Relaxed structures: Fm-3m NaH(100) on C2/c Y2GeO5(10-1)

8 cells of NaH(100) on 1 of Y2GeO5(10-1), with [011] along [010]; the film is strained by +1.1% and −4.3% in the plane and +0.5% along its normal. The learned potential PET-MAD placed the film on the substrate, for up to three pairs of terminations. DFT then relaxed up to 6 Å on each side of the interface, with the rest of the substrate held and the rest of the film rigid, and the same atoms of each slab alone.

The interface (16 Ge, 64 H, 64 Na, 80 O and 32 Y atoms), relaxed in r2SCAN+rVV10:
256
Lattice="6.8037 0 0 0 12.8791 0 0 0 51.84" pbc="T T F"
O 2.932 2.846 6.607
O 0.496 9.282 6.58
O 1.792 0.033 6.752
O 1.625 6.472 6.756
Y 1.597 4.401 7.348
Y 1.815 10.84 7.343
Ge 2.561 1.393 7.488
Ge 0.846 7.834 7.476
O 6.31 4.007 7.639
O 3.904 10.444 7.64
Y 5.953 1.99 8.447
O 6.247 7.343 8.444
Y 4.247 8.424 8.449
O 3.957 0.903 8.465
O 1.402 2.131 8.662
O 1.993 8.574 8.661
O 3.882 6.21 9.047
O 6.325 12.652 9.044
Y 5.905 5.278 9.41
Y 4.305 11.715 9.414
O 1.364 4.984 9.54
O 2.041 11.423 9.538
O 6.061 3.072 10.281
Ge 2.774 5.736 10.309
O 4.143 9.51 10.282
Ge 0.631 12.177 10.305
Y 1.656 2.794 10.815
Y 1.745 9.236 10.815
O 3.406 4.281 11.035
O 6.797 10.722 11.029
O 1.04 0.608 11.348
O 2.367 7.05 11.347
O 5.775 5.589 11.705
O 4.434 12.028 11.706
O 3.413 1.901 12.051
O 6.792 8.34 12.051
Y 5.154 3.386 12.26
Y 5.051 9.826 12.26
O 0.671 3.065 12.745
O 2.731 9.505 12.745
Ge 4.049 0.446 12.793
Ge 6.157 6.886 12.793
Y 0.891 0.911 13.564
O 5.436 1.171 13.625
Y 2.511 7.351 13.564
O 4.769 7.611 13.625
O 0.49 6.391 14.026
O 2.912 12.831 14.026
O 2.912 5.19 14.134
O 0.49 11.629 14.134
O 5.436 3.97 14.535
O 4.769 10.41 14.535
Y 0.891 4.23 14.596
Y 2.511 10.67 14.596
O 0.671 2.077 15.415
Ge 4.049 4.696 15.367
O 2.731 8.516 15.415
Ge 6.157 11.135 15.367
Y 5.154 1.756 15.9
Y 5.051 8.195 15.9
O 3.413 3.241 16.109
O 6.792 9.681 16.109
O 4.457 6.013 16.418
O 5.749 12.452 16.418
O 1.055 4.54 16.844
O 2.347 10.98 16.844
O 3.39 0.872 17.154
O 0.011 7.312 17.154
Y 1.649 2.358 17.362
Y 1.752 8.797 17.362
O 6.133 2.037 17.847
O 4.072 8.476 17.847
Ge 0.647 5.857 17.895
Ge 2.755 12.297 17.895
O 1.368 0.143 18.727
Y 4.293 6.323 18.666
O 2.034 6.583 18.727
Y 5.913 12.762 18.666
O 6.314 5.363 19.128
O 3.892 11.803 19.128
O 3.892 4.162 19.236
O 6.314 10.601 19.236
O 1.368 2.942 19.637
O 2.034 9.382 19.637
Y 5.913 3.202 19.698
Y 4.293 9.641 19.698
O 6.133 1.048 20.517
Ge 2.755 3.667 20.469
O 4.072 7.488 20.517
Ge 0.647 10.107 20.469
Y 1.649 0.727 21.002
Y 1.752 7.167 21.002
O 3.417 2.208 21.173
O 6.79 8.649 21.195
O 2.347 4.981 21.526
O 1.052 11.408 21.537
O 5.81 3.502 21.942
O 4.336 9.901 21.927
O 3.38 12.723 22.215
Y 5.174 1.319 22.429
O 0.081 6.26 22.409
Y 5.033 7.724 22.44
Ge 4.011 11.261 22.922
O 0.748 1.035 23.014
Ge 6.133 4.793 23.039
O 2.662 7.507 22.965
O 5.473 11.999 23.589
O 4.669 5.576 23.668
Y 2.347 5.382 23.805
Y 0.911 11.784 23.794
O 2.82 3.24 24.305
O 3.009 10.92 24.332
O 0.346 4.34 24.397
O 0.533 9.639 24.479
O 5.423 1.886 24.643
O 4.756 8.403 24.583
Y 2.522 8.644 24.858
Y 0.932 2.079 24.989
Ge 4.049 2.688 25.424
Ge 6.052 9.106 25.56
O 2.876 6.589 25.664
Y 4.99 12.563 25.749
O 0.343 12.86 25.662
Y 4.955 6.134 25.878
O 3.254 1.224 26.031
O 4.592 4.008 26.393
O 6.556 7.653 26.386
O 5.48 10.488 26.436
H 2.234 9.45 27.005
H 0.987 2.679 27.328
Na 0.787 11.201 27.27
H 4.83 12.536 27.997
H 4.72 5.907 28.149
Na 2.732 7.343 28.072
Na 3.008 4.231 28.194
Na 3.967 10.441 28.224
Na 3.04 1.034 28.335
Na 6.222 4.1 28.271
Na 6.496 1.032 28.592
H 1.206 5.754 28.61
Na 6.336 7.443 28.632
H 1.456 12.517 28.731
H 4.677 2.511 28.761
H 4.507 8.545 28.798
H 2.967 4.17 30.883
H 6.395 4.163 30.897
Na 1.285 5.769 30.908
Na 4.64 5.82 30.891
H 3.071 10.618 30.906
Na 1.356 12.195 30.89
H 3.018 0.98 30.992
H 6.443 0.984 30.953
Na 4.683 2.585 30.959
H 2.916 7.382 31.036
H 6.431 7.403 30.956
Na 4.683 8.969 30.967
H 6.426 10.601 30.987
Na 4.747 12.235 30.989
Na 1.319 2.575 31.099
Na 1.335 9.044 31.083
Na 3.006 0.958 33.385
Na 6.408 0.958 33.385
H 1.306 2.568 33.385
H 4.707 2.568 33.385
Na 3.006 4.178 33.385
Na 6.408 4.178 33.385
H 1.306 5.788 33.385
H 4.707 5.788 33.385
Na 3.006 7.398 33.385
Na 6.408 7.398 33.385
H 1.306 9.008 33.385
H 4.707 9.008 33.385
Na 3.006 10.618 33.385
Na 6.408 10.618 33.385
H 1.306 12.228 33.385
H 4.707 12.228 33.385
H 3.006 0.958 35.777
H 6.408 0.958 35.777
Na 1.306 2.568 35.777
Na 4.707 2.568 35.777
H 3.006 4.178 35.777
H 6.408 4.178 35.777
Na 1.306 5.788 35.777
Na 4.707 5.788 35.777
H 3.006 7.398 35.777
H 6.408 7.398 35.777
Na 1.306 9.008 35.777
Na 4.707 9.008 35.777
H 3.006 10.618 35.777
H 6.408 10.618 35.777
Na 1.306 12.228 35.777
Na 4.707 12.228 35.777
Na 3.006 0.958 38.17
Na 6.408 0.958 38.17
H 1.306 2.568 38.17
H 4.707 2.568 38.17
Na 3.006 4.178 38.17
Na 6.408 4.178 38.17
H 1.306 5.788 38.17
H 4.707 5.788 38.17
Na 3.006 7.398 38.17
Na 6.408 7.398 38.17
H 1.306 9.008 38.17
H 4.707 9.008 38.17
Na 3.006 10.618 38.17
Na 6.408 10.618 38.17
H 1.306 12.228 38.17
H 4.707 12.228 38.17
H 3.006 0.958 40.562
H 6.408 0.958 40.562
Na 1.306 2.568 40.562
Na 4.707 2.568 40.562
H 3.006 4.178 40.562
H 6.408 4.178 40.562
Na 1.306 5.788 40.562
Na 4.707 5.788 40.562
H 3.006 7.398 40.562
H 6.408 7.398 40.562
Na 1.306 9.008 40.562
Na 4.707 9.008 40.562
H 3.006 10.618 40.562
H 6.408 10.618 40.562
Na 1.306 12.228 40.562
Na 4.707 12.228 40.562
Na 3.015 0.965 42.945
Na 6.417 0.965 42.945
H 1.311 2.578 42.938
H 4.713 2.578 42.938
Na 3.015 4.184 42.945
Na 6.417 4.184 42.945
H 1.311 5.797 42.938
H 4.713 5.797 42.938
Na 3.015 7.404 42.945
Na 6.417 7.404 42.945
H 1.311 9.017 42.938
H 4.713 9.017 42.938
Na 3.015 10.624 42.945
Na 6.417 10.624 42.945
H 1.311 12.237 42.938
H 4.713 12.237 42.938
H 3.006 0.962 45.342
H 6.407 0.962 45.342
Na 1.308 2.568 45.325
Na 4.71 2.568 45.325
H 3.006 4.182 45.342
H 6.407 4.182 45.342
Na 1.308 5.788 45.325
Na 4.71 5.788 45.325
H 3.006 7.402 45.342
H 6.407 7.402 45.342
Na 1.308 9.008 45.325
Na 4.71 9.008 45.325
H 3.006 10.622 45.342
H 6.407 10.622 45.342
Na 1.308 12.227 45.325
Na 4.71 12.227 45.325

The strained slab of Fm-3m NaH(100) alone (64 H and 64 Na atoms), relaxed in r2SCAN+rVV10:
128
Lattice="6.8037 0 0 0 12.8791 0 0 0 30.24" pbc="T T F"
Na 6.406 0.948 6.773
Na 3.006 0.954 6.778
H 1.302 2.565 6.764
H 4.702 2.569 6.766
Na 3.007 4.172 6.773
Na 6.405 4.171 6.774
H 1.299 5.783 6.763
H 4.701 5.785 6.766
Na 3.002 7.388 6.77
Na 6.405 7.388 6.779
H 1.296 9.004 6.761
H 4.701 9.002 6.761
Na 3.01 10.612 6.768
Na 6.407 10.61 6.776
H 1.305 12.224 6.763
H 4.706 12.228 6.753
H 3.004 0.952 9.165
H 6.403 0.954 9.159
Na 1.301 2.552 9.157
Na 4.707 2.561 9.156
H 3.001 4.173 9.164
H 6.402 4.176 9.163
Na 1.305 5.773 9.164
Na 4.707 5.779 9.155
H 3 7.394 9.161
H 6.404 7.396 9.164
Na 1.301 8.999 9.157
Na 4.702 8.998 9.158
H 3.005 10.612 9.157
H 6.402 10.616 9.163
Na 1.299 12.211 9.162
Na 4.705 12.218 9.158
Na 3.001 0.947 11.53
Na 6.403 0.947 11.53
H 1.3 2.557 11.53
H 4.702 2.557 11.53
Na 3.001 4.167 11.53
Na 6.403 4.167 11.53
H 1.3 5.777 11.53
H 4.702 5.777 11.53
Na 3.001 7.387 11.53
Na 6.403 7.387 11.53
H 1.3 8.997 11.53
H 4.702 8.997 11.53
Na 3.001 10.607 11.53
Na 6.403 10.607 11.53
H 1.3 12.217 11.53
H 4.702 12.217 11.53
H 3.001 0.947 13.922
H 6.403 0.947 13.922
Na 1.3 2.557 13.922
Na 4.702 2.557 13.922
H 3.001 4.167 13.922
H 6.403 4.167 13.922
Na 1.3 5.777 13.922
Na 4.702 5.777 13.922
H 3.001 7.387 13.922
H 6.403 7.387 13.922
Na 1.3 8.997 13.922
Na 4.702 8.997 13.922
H 3.001 10.607 13.922
H 6.403 10.607 13.922
Na 1.3 12.217 13.922
Na 4.702 12.217 13.922
Na 3.001 0.947 16.314
Na 6.403 0.947 16.314
H 1.3 2.557 16.314
H 4.702 2.557 16.314
Na 3.001 4.167 16.314
Na 6.403 4.167 16.314
H 1.3 5.777 16.314
H 4.702 5.777 16.314
Na 3.001 7.387 16.314
Na 6.403 7.387 16.314
H 1.3 8.997 16.314
H 4.702 8.997 16.314
Na 3.001 10.607 16.314
Na 6.403 10.607 16.314
H 1.3 12.217 16.314
H 4.702 12.217 16.314
H 3.001 0.947 18.707
H 6.403 0.947 18.707
Na 1.3 2.557 18.707
Na 4.702 2.557 18.707
H 3.001 4.167 18.707
H 6.403 4.167 18.707
Na 1.3 5.777 18.707
Na 4.702 5.777 18.707
H 3.001 7.387 18.707
H 6.403 7.387 18.707
Na 1.3 8.997 18.707
Na 4.702 8.997 18.707
H 3.001 10.607 18.707
H 6.403 10.607 18.707
Na 1.3 12.217 18.707
Na 4.702 12.217 18.707
Na 3.01 0.954 21.09
Na 6.412 0.954 21.09
H 1.306 2.567 21.083
H 4.707 2.567 21.083
Na 3.01 4.173 21.09
Na 6.412 4.173 21.09
H 1.306 5.786 21.083
H 4.707 5.786 21.083
Na 3.01 7.393 21.09
Na 6.412 7.393 21.09
H 1.306 9.006 21.083
H 4.707 9.006 21.083
Na 3.01 10.613 21.09
Na 6.412 10.613 21.09
H 1.306 12.226 21.083
H 4.707 12.226 21.083
H 3 0.951 23.487
H 6.402 0.951 23.487
Na 1.302 2.557 23.47
Na 4.704 2.557 23.47
H 3 4.171 23.487
H 6.402 4.171 23.487
Na 1.302 5.777 23.47
Na 4.704 5.777 23.47
H 3 7.391 23.487
H 6.402 7.391 23.487
Na 1.302 8.997 23.47
Na 4.704 8.997 23.47
H 3 10.611 23.487
H 6.402 10.611 23.487
Na 1.302 12.216 23.47
Na 4.704 12.216 23.47
